Relaxed structures from a DFT study of the aqueous equilibrium [Hf(OH)4(H2O)2] + NH2OH ⇌ [Hf(NH2O)(OH)3(H2O)2] + H2O; ligand, in any protonation state: hydroxylamine

They can include metastable forms and fragments. Learned potentials proposed many of the starting structures.

A dissolved species (9 H, 1 Hf, 1 N and 6 O atoms, singlet), relaxed in B3LYP-D4 in a continuum of water:
17
pbc="F F F"
Hf -0.784 0.086 0.574
N 2.267 0.324 -0.101
O 1.376 -0.334 0.735
H 2.981 0.829 0.445
H 1.707 1.007 -0.678
O -0.607 -1.345 -1.336
O -0.961 1.282 2.198
O -2.706 0.308 -0.067
O -0.962 -1.684 1.584
O 0.039 1.466 -0.764
H 2.753 -0.341 -0.721
H -0.272 -2.24 -1.163
H -0.063 -0.998 -2.062
H -0.932 2.246 2.134
H -3.045 -0.031 -0.906
H -0.333 -2.415 1.629
H -0.459 1.841 -1.502

A dissolved species (7 H, 1 Hf, 1 N and 5 O atoms, singlet), relaxed in B3LYP-D4 in a continuum of water:
14
pbc="F F F"
Hf 0.639 -0.134 0.711
N -1.32 -0.119 -1.737
O -0.415 -0.897 -1.036
H -1.449 0.775 -1.199
H -2.225 -0.603 -1.831
O -0.723 1.363 0.31
O 0.171 -1.842 1.697
O 1.338 0.849 2.321
O 2.413 -0.19 -0.26
H -0.335 -2.545 1.265
H -0.714 2.209 0.775
H 1.104 1.659 2.791
H 2.486 -0.62 -1.124
H -0.972 0.094 -2.683

A dissolved species (11 H, 1 Hf, 1 N and 7 O atoms, singlet), relaxed in B3LYP-D4 in a continuum of water:
20
pbc="F F F"
Hf 0.27 -0.023 0.313
N -1.43 -0.778 -1.283
O -1.154 -0.445 -2.635
H -2.349 -0.387 -1.054
H -1.531 -1.797 -1.243
O 1.201 -1.065 2.263
O 0.751 0.872 -1.554
O 1.256 -1.712 -0.293
O 1.479 1.351 1.256
O -1.201 1.815 0.04
O -1.393 -0.514 1.45
H -1.176 -0.929 2.296
H 1.823 -0.444 2.678
H -0.801 2.61 -0.348
H 1.661 0.715 -1.842
H 1.547 2.229 0.855
H 1.29 -1.904 -1.24
H -0.338 0.132 -2.51
H 1.736 -1.831 1.995
H -1.642 2.104 0.855

A dissolved species (9 H, 1 Hf, 1 N and 6 O atoms, singlet), relaxed in B3LYP-D4 in a continuum of water:
17
pbc="F F F"
Hf 0.882 0.001 -0.304
N -1.516 0.602 1.609
O -0.737 1.185 0.618
H -1.226 -0.412 1.671
H -2.518 0.669 1.378
O -0.112 -1.455 0.844
O -0.82 -0.704 -1.815
O 2.329 0.537 1.003
O 2.097 -1.291 -1.303
O 0.944 1.598 -1.58
H 0.228 2.216 -1.778
H 2.372 1.404 1.429
H 0.423 -2.106 1.318
H 1.824 -2.013 -1.884
H -1.304 -0.005 -2.284
H -1.367 1.064 2.518
H -1.498 -1.288 -1.438

A dissolved species (9 H, 1 Hf, 1 N and 6 O atoms, singlet), relaxed in B3LYP-D4 in a continuum of water:
17
pbc="F F F"
Hf -0.227 -0.239 -0.24
N 0.302 1.199 -1.917
O -0.738 0.264 -2.198
H -0.056 2.155 -2
H 1.075 1.07 -2.576
O 1.381 0.914 1.055
O -1.275 1.295 0.677
O 1.464 -1.314 -0.684
O -0.262 -1.338 1.836
O -1.646 -1.704 -0.452
H 1.026 1.485 1.756
H -2.082 -1.793 -1.31
H -1.065 -1.864 1.985
H -2.204 1.387 0.422
H 2.38 -1.115 -0.453
H 2.082 0.385 1.47
H -0.154 -0.785 2.628

A dissolved species (7 H, 1 Hf, 1 N and 5 O atoms, singlet), relaxed in B3LYP-D4 in a continuum of water:
14
pbc="F F F"
Hf 0.032 -0.104 -0.125
N -1.891 -1.304 -0.316
O -0.738 -1.835 -0.972
H -2.236 -1.974 0.379
H -2.63 -1.121 -1.002
O -0.125 -0.422 1.873
O 1.827 -0.659 -0.9
O 1.436 1.665 0.469
O -0.957 1.383 -1.088
H 0.54 -0.077 2.485
H 1.909 -1.51 -1.353
H 2.29 1.423 0.865
H 1.056 2.342 1.054
H -0.512 2.194 -1.369

A dissolved species (9 H, 1 Hf, 1 N and 6 O atoms, singlet), relaxed in B3LYP-D4 in a continuum of water:
17
pbc="F F F"
Hf 0.504 -0.773 0.173
N -2.003 0.433 -1.243
O -0.901 -0.458 -1.332
H -1.868 1.158 -1.956
H -2.838 -0.091 -1.525
O -0.273 -2.541 0.766
O -1.125 0.516 1.151
O 1.995 -1.522 -0.976
O 1.271 1.343 -0.557
O 1.557 -0.31 1.849
H 0.017 -2.999 1.567
H -1.708 0.739 0.337
H -0.886 1.349 1.585
H 2.638 -0.979 -1.451
H 1.677 1.914 0.116
H 0.648 1.907 -1.043
H 1.294 0.313 2.54

A dissolved species (9 H, 1 Hf, 1 N and 6 O atoms, singlet), relaxed in B3LYP-D4 in a continuum of water:
17
pbc="F F F"
Hf -0.496 -0.678 -0.514
N 1.774 1.451 -0.294
O 0.693 0.943 -1.062
H 1.535 2.413 -0.029
H 2.583 1.52 -0.919
O -1.347 -1.991 0.783
O 1.204 -0.652 1.028
O 0.357 -2.059 -1.715
O -1.403 0.937 0.957
O -2.083 -0.249 -1.699
H 0.996 -0.63 1.975
H -2.772 0.389 -1.472
H -1.066 -2.178 1.688
H 0.933 -1.82 -2.455
H -0.892 1.748 1.113
H -1.689 0.629 1.833
H 1.671 0.229 0.783

A dissolved species (11 H, 1 Hf, 1 N and 7 O atoms, singlet), relaxed in B3LYP-D4 in a continuum of water:
20
pbc="F F F"
Hf -0.162 0.627 -0.348
N 1.872 -1.488 0.679
O 1.081 -1.193 -0.426
H 2.836 -1.704 0.388
H 1.858 -0.629 1.298
O -0.256 0.326 -2.414
O 0.979 2.267 -0.889
O 1.059 0.91 1.386
O -1.098 -0.542 1.576
O -1.77 1.846 0.043
O -1.884 -0.967 -0.909
H 1.505 -2.3 1.197
H 0.447 0.694 -2.965
H 0.824 2.607 -1.781
H 1.705 1.623 1.293
H -1.17 -1.508 1.518
H -0.503 -0.364 2.323
H -2.577 1.492 0.439
H -1.98 -0.884 -1.873
H -2.766 -0.813 -0.535

A dissolved species with 12 outer waters (33 H, 1 Hf, 1 N and 18 O atoms, singlet), relaxed in B3LYP-D4 in a continuum of water:
53
pbc="F F F"
Hf 0.92 0.606 -0.305
N -1.768 0.408 1.334
O -0.949 1.352 0.719
H -1.195 -0.459 1.456
H -2.586 0.178 0.72
O 0.369 -1.123 0.768
O -0.552 -0.214 -1.834
O 2.093 1.312 1.219
O 2.457 -0.216 -1.368
O 0.719 2.338 -1.38
H -0.113 2.821 -1.491
H 1.724 2.039 1.752
H 0.975 -1.29 1.509
H 2.629 0.166 -2.246
H -1.244 0.433 -2.148
H -2.101 0.752 2.245
H -1.039 -1.067 -1.722
O 2.738 -2.918 -1.121
H 1.811 -3.218 -1.009
H 2.66 -1.938 -1.254
O -2.613 1.376 -2.51
H -2.457 2.206 -2.009
H -3.176 0.838 -1.911
O -0.537 5.361 0.473
H -1.004 6.069 0.942
H -0.262 4.726 1.177
O 3.184 -3.234 1.619
H 3.003 -2.361 2.035
H 3.102 -3.078 0.648
O -3.668 -0.398 -0.605
H -4.58 -0.648 -0.395
H -3.217 -1.227 -0.893
O 0.058 -3.512 -0.32
H 0.167 -2.609 0.103
H 0.255 -4.14 0.412
O 0.171 3.338 2.232
H -0.18 3.386 3.133
H -0.327 2.605 1.791
O -2.09 -2.476 -1.52
H -2.307 -2.924 -2.352
H -1.414 -3.045 -1.067
O -2.185 3.372 -0.63
H -1.681 4.169 -0.35
H -1.808 2.647 -0.075
O 2.1 1.799 -3.695
H 1.492 1.311 -4.271
H 1.552 2.043 -2.907
O 1.07 -4.97 1.846
H 1.838 -4.341 1.861
H 0.6 -4.815 2.679
O 2.719 -0.762 2.831
H 2.139 -0.71 3.605
H 2.505 0.042 2.281

A dissolved species with 12 outer waters (33 H, 1 Hf, 1 N and 18 O atoms, singlet), relaxed in B3LYP-D4 in a continuum of water:
53
pbc="F F F"
Hf 1.067 -0.364 -0.37
N -0.607 -0.847 2.203
O -0.509 0.014 1.117
H -0.15 -1.745 1.937
H -1.61 -1.036 2.403
O 0.6 -2.314 0.223
O -0.747 -0.738 -1.812
O 2.554 -0.075 0.981
O 2.31 -0.689 -1.947
O 0.638 1.665 -0.757
H 1.271 2.044 -1.394
H 2.291 0.275 1.858
H 1.311 -2.984 0.308
H 1.963 -1.108 -2.759
H -1.284 0.088 -1.937
H -0.117 -0.422 3.011
H -1.353 -1.428 -1.444
O -1.931 -2.72 -0.375
H -0.967 -2.757 -0.096
H -2.139 -3.58 -0.768
O 2.883 1.914 -2.717
H 2.74 0.955 -2.523
H 2.59 2.029 -3.633
O 0.565 3.047 1.623
H -0.385 3.258 1.764
H 0.594 2.578 0.75
O -1.826 1.75 -1.785
H -0.908 1.87 -1.406
H -2.387 1.629 -0.986
O 0.63 -1.77 -4.041
H 0.017 -1.397 -3.371
H 0.544 -1.185 -4.809
O 1.282 1.014 3.3
H 1.009 1.805 2.762
H 1.709 1.37 4.093
O 2.766 -4.109 0.476
H 2.675 -4.711 1.229
H 3.403 -3.413 0.779
O -3.351 -1.497 1.655
H -3.917 -2.116 2.139
H -2.953 -2.023 0.921
O 4.39 -2.02 1.172
H 4.713 -2.043 2.085
H 3.729 -1.271 1.146
O -2.179 3.572 1.984
H -2.546 2.73 1.621
H -2.418 3.566 2.923
O -2.846 1.22 0.752
H -3.45 0.504 1.02
H -1.948 0.805 0.881
O -2.604 3.931 -3.273
H -2.331 3.137 -2.752
H -2.782 3.591 -4.163

A dissolved species with 12 outer waters (33 H, 1 Hf, 1 N and 18 O atoms, singlet), relaxed in B3LYP-D4 in a continuum of water:
53
pbc="F F F"
Hf -0.32 1.201 -0.728
N 0.488 2.547 -2.363
O -0.722 1.868 -2.673
H 0.346 3.56 -2.414
H 1.225 2.272 -3.02
O 1.343 2.071 0.598
O -1.209 2.87 0.15
O 1.056 -0.218 -1.348
O -0.456 -0.081 1.202
O -2.113 0.17 -1.008
H 0.97 2.47 1.422
H -2.564 0.295 -1.855
H -0.945 -0.923 1.007
H -2.144 3.019 -0.046
H 2 -0.313 -1.097
H 2.146 1.564 0.887
H -0.96 0.345 1.952
O 2.69 -3.063 0.545
H 2.381 -2.502 1.29
H 1.902 -3.124 -0.041
O 0.438 -2.844 -1.088
H 0.447 -3.254 -1.966
H 0.622 -1.875 -1.242
O 3.754 -0.806 -0.758
H 3.49 -1.664 -0.352
H 3.861 -0.213 0.015
O -3.858 0.556 1.14
H -3.26 0.469 0.357
H -4.104 -0.372 1.35
O -4.24 -2.201 1.644
H -4.089 -2.426 2.574
H -3.381 -2.379 1.196
O -2.016 1.018 3.079
H -2.78 0.908 2.449
H -2.199 0.422 3.821
O -0.222 3.234 2.574
H -0.687 2.514 3.039
H -0.711 3.258 1.705
O 1.475 -0.994 -3.936
H 2.374 -0.699 -4.142
H 1.312 -0.681 -3.007
O 1.787 -1.188 2.443
H 1.564 -1.385 3.365
H 0.975 -0.794 2.047
O 3.476 0.72 1.546
H 4.033 1.191 2.183
H 2.979 0.031 2.054
O -1.887 -2.182 0.223
H -1.144 -2.634 -0.238
H -2.105 -1.414 -0.37
O -0.53 0.582 -5.088
H 0.198 -0.021 -4.818
H -0.688 1.094 -4.261

A dissolved species with 12 outer waters (33 H, 1 Hf, 1 N and 18 O atoms, singlet), relaxed in B3LYP-D4 in a continuum of water:
53
pbc="F F F"
Hf -0.189 -0.527 0.127
N 0.618 1.179 -1.119
O -0.652 0.685 -1.536
H 0.528 2.166 -0.839
H 1.296 1.082 -1.88
O 1.762 -0.295 1.263
O -0.913 0.778 1.56
O 0.926 -1.865 -1.063
O -0.263 -2.179 1.677
O -2.093 -1.315 -0.298
H 1.785 0.121 2.161
H -2.366 -1.269 -1.226
H -1.09 -2.723 1.686
H -1.881 0.879 1.561
H 1.322 -2.625 -0.612
H 2.533 0.078 0.753
H -0.07 -1.912 2.621
O -0.727 -0.187 -4.12
H -0.759 0.189 -3.207
H -0.603 -1.15 -3.953
O -2.578 2.555 -0.948
H -3.119 2.05 -0.307
H -1.925 1.883 -1.255
O -0.214 -2.808 -3.32
H -1.013 -3.295 -3.069
H 0.181 -2.498 -2.459
O -0.252 3.918 -0.023
H -0.07 3.653 0.903
H -1.128 3.524 -0.229
O 3.037 -0.849 -2.356
H 3.61 -1.581 -2.63
H 2.248 -1.271 -1.907
O 3.831 0.6 -0.186
H 3.633 0.119 -1.03
H 3.746 1.541 -0.405
O -3.709 0.611 0.799
H -4.568 0.291 1.112
H -3.249 -0.172 0.399
O 1.934 0.66 -4.454
H 2.369 0.131 -3.75
H 0.992 0.378 -4.409
O 0.299 -1.429 4.191
H -0.509 -1.231 4.688
H 0.777 -0.57 4.124
O 0.217 2.864 2.612
H -0.398 3.284 3.232
H -0.281 2.068 2.23
O -2.636 -3.424 1.207
H -3.347 -3.209 1.829
H -2.604 -2.659 0.566
O 1.73 0.888 3.706
H 2.563 1.142 4.129
H 1.267 1.727 3.453

A dissolved species (8 H, 1 Hf and 6 O atoms, singlet), relaxed in B3LYP-D4 in a continuum of water:
15
pbc="F F F"
Hf 0.055 0.63 -0.347
O -1.162 2.212 -0.66
O 1.576 1.277 -1.517
O 0.756 1.25 1.466
O 1.399 -1.261 0.142
O -0.789 -0.69 -1.649
O -1.482 -0.442 1.075
H -1.761 2.271 -1.417
H 2.357 0.744 -1.721
H 0.661 0.828 2.329
H 1.708 -1.371 1.056
H 1.077 -2.132 -0.141
H -1.238 -1.525 -1.467
H -1.853 -1.302 0.821
H -1.305 -0.491 2.028

A dissolved species (6 H, 1 Hf and 5 O atoms, singlet), relaxed in B3LYP-D4 in a continuum of water:
12
pbc="F F F"
Hf -0.404 -0.304 -0.088
O -0.727 1.352 -1.196
O -1.907 -1.387 -0.839
O 1.186 -1.425 -0.625
O -1.049 -0.305 1.818
O 1.375 0.915 0.846
H 1.069 -2.18 -1.22
H 1.155 1.724 1.337
H -0.158 2.131 -1.125
H -0.496 -0.161 2.598
H -2.155 -1.514 -1.764
H 2.111 1.153 0.258

A dissolved species (10 H, 1 Hf and 7 O atoms, singlet), relaxed in B3LYP-D4 in a continuum of water:
18
pbc="F F F"
Hf 0.111 0.186 0.102
O 0.462 1.98 -0.827
O 1.207 0.02 1.828
O -1.922 -0.096 0.449
O 1.665 -0.695 -0.983
O -0.518 1.98 1.614
O -0.172 -2.164 0.364
O -0.826 -0.424 -1.998
H 0.805 1.941 -1.73
H 1.818 -0.729 1.885
H -2.296 0.561 1.053
H 2.519 -0.255 -0.872
H 0.053 1.91 2.397
H -0.281 2.824 1.194
H 0.388 -2.685 -0.234
H -1.079 -2.486 0.238
H -1.686 -0.873 -1.951
H -0.248 -0.994 -2.529

A dissolved species (8 H, 1 Hf and 6 O atoms, singlet), relaxed in B3LYP-D4 in a continuum of water:
15
pbc="F F F"
Hf 0.24 0.66 0.031
O -0.552 2.346 -0.76
O -0.703 0.765 1.828
O 0.808 -1.478 0.884
O 2.019 1.388 0.674
O 0.866 -0.219 -1.687
O -1.757 -0.497 -0.545
H -2.312 -0.825 0.18
H 0.898 -2.212 0.255
H -0.446 2.606 -1.685
H 2.77 1.532 0.081
H 0.756 -1.116 -2.029
H -1.684 -1.228 -1.18
H -1.191 0.098 2.326
H 0.287 -1.821 1.627

A dissolved species with 12 outer waters (32 H, 1 Hf and 18 O atoms, singlet), relaxed in B3LYP-D4 in a continuum of water:
51
pbc="F F F"
Hf 0.408 0.004 -0.713
O -0.838 1.505 -1.31
O 1.977 0.532 -1.911
O 1.258 0.917 0.916
O 1.438 -1.821 0.206
O -0.293 -1.427 -2.054
O -1.286 -0.679 0.664
H -1.783 1.336 -1.432
H 1.947 0.228 -2.836
H 1.885 0.491 1.516
H 1.458 -1.805 1.202
H 1.042 -2.692 -0.055
H -0.212 -2.38 -1.881
H -1.653 -1.599 0.594
H -1.192 -0.484 1.63
O -2.273 -3.189 0.424
H -2.662 -3.573 1.224
H -3.002 -3.161 -0.257
O 0.077 -3.976 -0.68
H -0.797 -3.866 -0.231
H 0.32 -4.91 -0.593
O 1.902 4.527 0.26
H 2.406 3.872 -0.28
H 0.952 4.286 0.142
O -2.816 -0.998 -2.852
H -2.828 -1.046 -3.82
H -1.863 -1.147 -2.592
O 3.363 2.758 -1.326
H 2.868 1.924 -1.559
H 4.154 2.454 -0.855
O -0.849 -0.096 3.295
H -0.652 0.874 3.266
H -1.531 -0.222 3.971
O 1.434 -1.621 2.893
H 0.616 -1.128 3.136
H 1.398 -2.448 3.396
O -4.13 -2.948 -1.505
H -4.193 -3.735 -2.068
H -3.69 -2.259 -2.071
O -0.789 3.801 0.183
H -0.729 3.422 1.087
H -0.813 2.998 -0.397
O -0.14 2.428 2.59
H 0.385 1.887 1.932
H 0.528 3.058 2.941
O 2.025 4.167 2.979
H 1.914 5.043 3.378
H 2.048 4.33 2
O 1.061 -0.859 -4.369
H 1.603 -1.627 -4.606
H 0.544 -1.147 -3.574

A dissolved species with 12 outer waters (32 H, 1 Hf and 18 O atoms, singlet), relaxed in B3LYP-D4 in a continuum of water:
51
pbc="F F F"
Hf -0.086 0.42 -0.057
O -1.669 1.635 -0.335
O 1.131 1.317 -1.431
O 0.587 1.453 1.608
O 1.688 -1.005 0.468
O -0.705 -1.128 -1.326
O -1.108 -0.853 1.514
H -2.07 1.81 -1.217
H 1.95 0.863 -1.715
H 1.102 2.255 1.416
H 1.879 -1.06 1.444
H 1.605 -1.948 0.172
H -1.071 -1.949 -0.968
H -1.03 -1.842 1.401
H -0.839 -0.629 2.441
O -2.526 2.105 -2.954
H -1.628 2.442 -3.183
H -2.494 1.154 -3.214
O -0.894 -3.471 1.018
H -0.85 -4.068 1.78
H -0.054 -3.61 0.523
O -2.204 -0.594 -3.509
H -1.668 -0.814 -2.698
H -3.008 -1.13 -3.434
O 1.316 -2.219 -2.812
H 2.087 -1.643 -2.636
H 0.564 -1.754 -2.361
O 0.107 2.91 -3.367
H 0.46 2.605 -4.216
H 0.519 2.313 -2.687
O -0.182 0.259 3.82
H 0.155 0.872 3.108
H -1.041 0.653 4.106
O -2.636 1.448 4.263
H -3.335 0.786 4.37
H -2.785 1.834 3.362
O 3.31 -0.455 -1.778
H 4.272 -0.347 -1.782
H 3.06 -0.657 -0.852
O 1.44 -3.564 -0.456
H 1.452 -3.26 -1.402
H 2.192 -4.166 -0.349
O 2.096 -1.25 3.135
H 1.29 -0.881 3.55
H 2.104 -2.187 3.386
O -2.957 2.621 1.807
H -3.885 2.73 1.553
H -2.506 2.249 0.998
O 2.059 3.532 -0.003
H 3.021 3.45 0.072
H 1.786 2.772 -0.571

A dissolved species (9 H, 1 Hf, 1 N and 6 O atoms, singlet), relaxed in B3LYP-D4 in a continuum of water:
17
pbc="F F F"
Hf 0.196 -0.5 -0.823
N -1.691 0.79 1.317
O -1.338 -0.431 0.76
H -1.173 1.537 0.78
H -1.43 0.833 2.313
O -1.039 -0.8 -2.398
O 1.91 -0.337 -1.912
O -0.086 1.558 -0.573
O 0.335 -2.466 -0.273
O 1.672 -0.169 1.036
H -1.338 -0.074 -2.963
H 0.109 -2.866 0.576
H 0.61 2.203 -0.758
H 1.611 -0.829 1.745
H 2.771 -0.091 -1.549
H 1.588 0.693 1.476
H -2.707 0.948 1.247

A dissolved species (7 H, 1 Hf, 1 N and 5 O atoms, singlet), relaxed in B3LYP-D4 in a continuum of water:
14
pbc="F F F"
Hf -0.526 -0.161 -0.796
N 0.966 -0.007 1.958
O 0.067 -0.751 1.215
H 1.763 -0.587 2.26
H 0.518 0.383 2.801
O -0.77 0.616 -2.636
O 0.923 1.227 -0.326
O -0.109 -2.041 -1.428
O -2.443 0.114 -0.207
H 0.203 -2.714 -0.807
H -2.724 -0.111 0.691
H 1.151 1.963 -0.909
H -0.329 1.293 -3.162
H 1.31 0.776 1.347

A dissolved species (11 H, 1 Hf, 1 N and 7 O atoms, singlet), relaxed in B3LYP-D4 in a continuum of water:
20
pbc="F F F"
Hf -0.277 0.165 0.62
N 0.77 -1.711 -1.613
O -0.413 -1.147 -1.151
H 0.635 -2.705 -1.844
H 1.111 -1.229 -2.458
O 0.049 1.923 1.647
O -2.362 -0.003 0.598
O 1.619 -0.809 0.708
O -1.28 1.737 -0.937
O -0.452 -0.956 2.346
O 1.329 1.226 -0.855
H 1.479 -1.606 -0.834
H -0.039 1.887 2.609
H -2.791 -0.693 1.12
H 1.682 -1.462 1.418
H -1.042 1.604 -1.869
H -2.213 1.466 -0.864
H -1.303 -0.908 2.805
H 2.217 1.03 -0.513
H 1.28 2.192 -0.933

A dissolved species (9 H, 1 Hf, 1 N and 6 O atoms, singlet), relaxed in B3LYP-D4 in a continuum of water:
17
pbc="F F F"
Hf 0.195 0.162 -0.899
N -1.512 -0.619 1.6
O -1.258 0.441 0.739
H -2.482 -0.953 1.502
H -1.369 -0.339 2.582
O -1.129 -0.504 -2.275
O 1.789 -0.093 -2.136
O -0.063 2.183 -1.095
O 0.453 -1.609 0.208
O 1.798 0.848 0.722
H -2.063 -0.254 -2.286
H 0.569 -2.437 -0.278
H -0.408 2.793 -0.43
H 1.643 1.706 1.149
H 2.721 -0.151 -1.89
H 1.954 0.218 1.443
H -0.839 -1.392 1.342

A dissolved species (9 H, 1 Hf, 1 N and 6 O atoms, singlet), relaxed in B3LYP-D4 in a continuum of water:
17
pbc="F F F"
Hf 0.372 -0.193 -0.792
N -0.225 -0.942 1.475
O 0.345 -0.151 2.51
H -1.24 -0.93 1.617
H 0.075 -1.909 1.642
O -1.399 1.281 -0.323
O 1.336 1.132 0.493
O 0.644 0.783 -2.542
O 1.861 -1.539 -0.913
O -1.14 -1.459 -1.263
H 0.104 1.512 -2.874
H 1.272 2.091 0.388
H 2.78 -1.357 -0.672
H -2.306 0.937 -0.33
H -1.986 -1.653 -0.84
H 0.839 0.533 1.973
H -1.333 1.863 0.451

A dissolved species (9 H, 1 Hf, 1 N and 6 O atoms, singlet), relaxed in B3LYP-D4 in a continuum of water:
17
pbc="F F F"
Hf -0.454 -0.731 -0.384
N 1.971 1.227 -0.575
O 0.929 0.554 -1.266
H 1.793 2.234 -0.658
H 2.84 1.048 -1.089
O -1.544 -1.504 1.147
O -1.36 1.319 0.384
O 1.08 -0.294 1.266
O 0.441 -2.422 -1.034
O -1.882 -0.636 -1.816
H -1.734 1.327 1.28
H -1.331 -1.445 2.087
H -2.563 0.05 -1.859
H 0.161 -3.302 -0.748
H 1.652 0.429 0.814
H 0.791 0.045 2.126
H -0.791 2.104 0.326

A dissolved species (7 H, 1 Hf, 1 N and 5 O atoms, singlet), relaxed in B3LYP-D4 in a continuum of water:
14
pbc="F F F"
Hf 0.095 -0.127 0.009
N 0.26 1.036 -1.94
O 0.887 -0.248 -1.903
H -0.447 1.058 -2.681
H 0.962 1.761 -2.122
O -0.398 -0.545 2.251
O 0.821 -2.009 0.288
O 1.132 1.412 0.833
O -1.923 -0.119 -0.182
H -2.376 0.118 -1.002
H 1.233 -2.473 -0.453
H -0.879 0.153 2.726
H 1.498 1.356 1.727
H -0.865 -1.373 2.45

A dissolved species (9 H, 1 Hf, 1 N and 6 O atoms, singlet), relaxed in B3LYP-D4 in a continuum of water:
17
pbc="F F F"
Hf 0.096 0.18 0.004
N -0.706 2.165 -0.71
O -1.59 1.063 -0.871
H -0.487 2.587 -1.618
H -1.126 2.877 -0.104
O 1.293 -1.616 0.94
O -0.835 0.108 1.836
O 1.802 1.181 0.576
O -1.291 -1.727 -0.37
O 0.936 -0.523 -1.734
H 1.497 -1.539 1.886
H 2.14 -1.806 0.503
H -0.475 -0.297 2.636
H 1.849 2.137 0.453
H -1.578 -1.843 -1.29
H -2.107 -1.718 0.157
H 0.583 -1.228 -2.293

A dissolved species (7 H, 1 Hf, 1 N and 5 O atoms, singlet), relaxed in B3LYP-D4 in a continuum of water:
14
pbc="F F F"
Hf -0.876 -0.009 0.026
N 2.191 0.631 0.184
O 0.931 1.115 0.484
H 2.761 0.529 1.037
H 2.069 -0.306 -0.276
O -1.621 1.579 -0.988
O 0.618 -1.241 -0.686
O -2.307 -1.278 -0.593
O -1.31 0.001 2.003
H 2.687 1.268 -0.457
H -1.13 2.411 -1.049
H 0.446 -2.103 -1.088
H -2.338 -2.184 -0.923
H -2.122 -0.413 2.328

A dissolved species (11 H, 1 Hf, 1 N and 7 O atoms, singlet), relaxed in B3LYP-D4 in a continuum of water:
20
pbc="F F F"
Hf -0.109 0.07 0.499
N 1.063 0.788 -1.529
O 1.987 -0.173 -2.022
H 1.595 1.648 -1.36
H 0.411 0.995 -2.292
O -1.357 -1.195 1.55
O 0.994 -1.614 -0.153
O -1.405 -0.711 -1.342
O -0.618 1.085 2.6
O -1.183 1.74 -0.035
O 1.646 0.711 1.359
H -1.646 -2.004 1.106
H 1.781 -0.948 -1.413
H 0.514 -2.414 -0.403
H -2.333 -0.428 -1.302
H -1.432 -1.673 -1.462
H 0.204 1.226 3.099
H -1.147 0.465 3.128
H -1.443 1.939 -0.944
H 2.478 0.492 0.917

A dissolved species (11 H, 1 Hf, 1 N and 7 O atoms, singlet), relaxed in B3LYP-D4 in a continuum of water:
20
pbc="F F F"
Hf 0.448 -0.517 -0.069
N -0.793 1.379 0.968
O -1.968 1.729 0.245
H -1.09 1.163 1.924
H -0.222 2.228 1.03
O 1.851 -0.778 -1.556
O 1.642 -0.072 1.523
O -1.287 -1.281 1.39
O 0.517 -2.567 0.148
O -1.218 -0.206 -1.309
O 1.17 1.606 -0.966
H -1.048 0.002 -2.238
H -1.253 -2.251 1.311
H 2.151 -1.669 -1.781
H 1.241 -3.057 -0.263
H 1.754 1.327 -1.694
H 1.736 0.745 2.028
H -1.924 1.075 -0.513
H 0.496 2.173 -1.375
H -2.205 -1.028 1.199

A dissolved species with 12 outer waters (33 H, 1 Hf, 1 N and 18 O atoms, singlet), relaxed in B3LYP-D4 in a continuum of water:
53
pbc="F F F"
Hf 0.491 0.335 -1.178
N -0.338 -1.128 1.493
O -0.472 0.065 0.789
H -1.253 -1.655 1.446
H -0.097 -0.939 2.475
O -0.918 -0.729 -2.173
O 1.723 0.498 -2.784
O -0.546 2.132 -1.22
O 1.554 -1.309 -0.353
O 2.007 1.633 -0.012
H -1.844 -0.752 -1.852
H 1.896 -1.928 -1.017
H -0.19 2.929 -0.803
H 1.608 2.257 0.653
H 2.63 0.871 -2.77
H 2.713 1.11 0.433
H 0.434 -1.666 1.039
O 0.724 3.379 1.591
H 1.115 3.625 2.443
H -0.159 2.992 1.809
O -3.078 2.074 -0.44
H -3.597 2.738 -0.918
H -2.143 2.138 -0.804
O 4.444 1.252 -2.755
H 4.645 1.876 -2.042
H 4.685 0.365 -2.39
O -3.487 -0.564 -1.011
H -4.308 -0.706 -1.505
H -3.452 0.407 -0.813
O -2.861 -2.182 1.153
H -3.149 -1.618 0.398
H -3.387 -1.869 1.927
O 4.844 -1.292 -1.733
H 4.56 -1.074 -0.819
H 4.06 -1.709 -2.152
O 0.007 -3.173 -2.926
H -0.08 -3.758 -2.158
H -0.374 -2.303 -2.628
O -1.684 2.059 2.02
H -1.24 1.259 1.618
H -2.333 2.301 1.326
O 2.587 -2.08 -3.265
H 2.258 -1.15 -3.178
H 1.768 -2.614 -3.162
O -3.05 1.053 4.155
H -2.538 1.437 3.397
H -2.396 0.913 4.857
O 3.748 -0.38 0.727
H 2.903 -0.835 0.422
H 3.931 -0.714 1.618
O -4.275 -1.253 3.331
H -3.819 -0.44 3.668
H -4.263 -1.876 4.074

A dissolved species with 12 outer waters (33 H, 1 Hf, 1 N and 18 O atoms, singlet), relaxed in B3LYP-D4 in a continuum of water:
53
pbc="F F F"
Hf 0.178 0.709 -0.239
N -1.221 -0.469 2.283
O -1.081 0.727 1.589
H -2.033 -0.996 1.893
H -1.346 -0.3 3.29
O -1.247 -0.339 -1.312
O 1.565 0.744 -1.73
O -0.774 2.548 -0.564
O 0.909 -0.961 0.766
O 1.664 1.911 0.98
H -1.753 0.219 -1.935
H 1.044 -1.809 0.278
H -1.474 2.813 0.05
H 1.41 2.71 1.529
H 2.518 0.754 -1.494
H 2.35 1.386 1.448
H -0.358 -1.033 2.096
O 1.26 -3.348 -0.61
H 0.704 -3.982 -0.101
H 0.714 -3.107 -1.399
O 0.86 4.111 2.216
H -0.044 3.82 2.492
H 0.726 4.569 1.354
O -2.256 1.936 -2.818
H -3.176 2.191 -2.655
H -1.754 2.279 -2.036
O 1.516 -0.74 -3.978
H 1.552 -0.173 -3.156
H 2.419 -1.073 -4.092
O -0.287 -2.464 -2.722
H -0.704 -1.728 -2.205
H 0.374 -1.986 -3.273
O -2.766 -4.263 -0.223
H -2.88 -3.301 -0.018
H -3.544 -4.697 0.158
O -0.384 -5.078 0.829
H -0.379 -4.85 1.771
H -1.278 -4.801 0.503
O 4.261 0.596 -0.839
H 4.052 0.259 0.062
H 4.726 -0.132 -1.277
O 3.287 -0.166 1.642
H 2.422 -0.61 1.403
H 3.611 -0.583 2.454
O -2.941 -1.595 0.343
H -2.361 -1.115 -0.317
H -3.828 -1.222 0.229
O -1.613 3.056 2.836
H -1.776 2.901 3.778
H -1.461 2.157 2.442
O 0.569 4.894 -0.437
H -0.049 5.591 -0.703
H 0.076 4.041 -0.578
